Relaxed structures from a DFT study of gaseous InCl3(OH2); name: aquatrichloroindium

They can include metastable forms and fragments. An ion may have rearranged or come apart. Learned potentials proposed many of the starting structures.

The neutral form of InCl3(OH2) (3 Cl, 2 H, 1 In and 1 O atoms, singlet), relaxed in ωB97X-D3(BJ):
7
pbc="F F F"
In -0.805 0.195 -0.531
Cl -1.142 -1.219 -2.307
Cl 0.123 2.282 -0.913
Cl -2.01 -0.122 1.42
O 1.121 -0.537 0.468
H 1.774 0.176 0.477
H 0.939 -0.775 1.387

The cation of InCl3(OH2) (3 Cl, 2 H, 1 In and 1 O atoms, charge +1, doublet), relaxed in ωB97X-D3(BJ):
7
pbc="F F F"
In -0.754 0.529 -0.19
Cl -1.762 -1.377 -1.206
Cl -0.36 2.679 -0.663
Cl -1.984 -0.759 1.393
O 1.272 -0.238 0.16
H 2.071 0.303 0.084
H 1.516 -1.136 0.422

The anion of InCl3(OH2) (3 Cl, 2 H, 1 In and 1 O atoms, charge -1, doublet), relaxed in ωB97X-D3(BJ):
7
pbc="F F F"
In -1.459 0.181 0.754
Cl -0.994 -1.276 -1.146
Cl 0.357 1.808 0.745
Cl -3.492 1.386 0.242
O 2.22 -0.882 -0.159
H 1.418 -1.211 -0.588
H 1.951 -0.007 0.151
